Relaxed surfaces of Hg2CdTeSe2 (Cmc21)

Miller indices refer to the conventional cell with roughly a = 13.5 Å, b = 7.8 Å, c = 7.4 Å. A slab's termination, or an adsorbate's site, needn't be the most stable one. Unless it was free, the lattice is the bulk crystal's, which may come from another functional.

A (100) slab with CO added as an adsorbate (1 C, 4 Cd, 8 Hg, 1 O, 8 Se and 4 Te atoms), relaxed in RPBE with the first 16 atoms held:
26
Lattice="7.4955 0 0 0 7.9274 0 0 0 25.8896" pbc="T T F"
Se 6.502 1.455 5.894
Se 2.754 6.472 5.894
Hg 4.038 0.763 6.44
Hg 0.29 7.165 6.44
Te 2.677 2.609 8.238
Te 6.425 5.318 8.238
Cd 7.254 2.531 8.277
Cd 3.506 5.397 8.277
Hg 3.648 1.331 10.638
Se 6.436 1.298 10.563
Se 2.688 6.629 10.563
Hg 7.395 6.597 10.638
Hg 7.395 2.633 12.751
Se 2.688 2.666 12.826
Hg 3.648 5.295 12.751
Se 6.436 5.262 12.826
Cd 3.514 1.436 15.113
Cd 7.257 6.492 15.113
Te 6.434 1.358 15.157
Te 2.683 6.571 15.158
Hg 0.296 3.197 16.972
Hg 4.044 4.723 16.955
Se 2.764 2.502 17.504
Se 6.508 5.422 17.5
C 6.391 1.158 20.26
O 5.984 0.577 21.151

A (100) slab with S added as an adsorbate (4 Cd, 8 Hg, 1 S, 8 Se and 4 Te atoms), relaxed in r2SCAN+rVV10 with the first 16 atoms held:
25
Lattice="7.2613 0 0 0 7.655 0 0 0 25.5412" pbc="T T F"
Se 6.306 1.46 5.847
Se 2.675 6.195 5.847
Hg 3.94 0.687 6.442
Hg 0.31 6.968 6.442
Te 2.581 2.484 8.171
Cd 7.002 2.456 8.197
Cd 3.371 5.199 8.197
Te 6.212 5.171 8.171
Se 6.223 1.275 10.429
Se 2.593 6.38 10.429
Hg 3.539 1.241 10.499
Hg 7.17 6.414 10.499
Hg 7.17 2.586 12.542
Hg 3.539 5.069 12.542
Se 2.593 2.552 12.612
Se 6.223 5.103 12.612
Te 5.387 1.502 14.349
Cd 2.342 0.969 14.92
Cd 7.2 5.764 14.987
Te 2.797 5.761 15.114
S 7.122 0.605 15.765
Hg 4.469 3.521 16.237
Se 2.887 1.781 17.45
Hg 0.871 3.189 17.382
Se 6.356 4.89 17.374

A (100) slab (4 Cd, 8 Hg, 8 Se and 4 Te atoms), relaxed in r2SCAN+rVV10 with the first 16 atoms held:
24
Lattice="7.2613 0 0 0 7.655 0 0 0 25.5412" pbc="T T F"
Se 6.306 1.46 5.847
Se 2.675 6.195 5.847
Hg 3.94 0.687 6.442
Hg 0.31 6.968 6.442
Te 2.581 2.484 8.171
Cd 7.002 2.456 8.197
Cd 3.371 5.199 8.197
Te 6.212 5.171 8.171
Se 6.223 1.275 10.429
Se 2.593 6.38 10.429
Hg 3.539 1.241 10.499
Hg 7.17 6.414 10.499
Hg 7.17 2.586 12.542
Hg 3.539 5.069 12.542
Se 2.593 2.552 12.612
Se 6.223 5.103 12.612
Cd 3.38 1.366 14.836
Cd 6.998 6.291 14.838
Te 6.219 1.348 14.873
Te 2.581 6.31 14.872
Hg 0.322 3.151 16.601
Hg 3.946 4.513 16.597
Se 2.681 2.364 17.185
Se 6.308 5.289 17.188
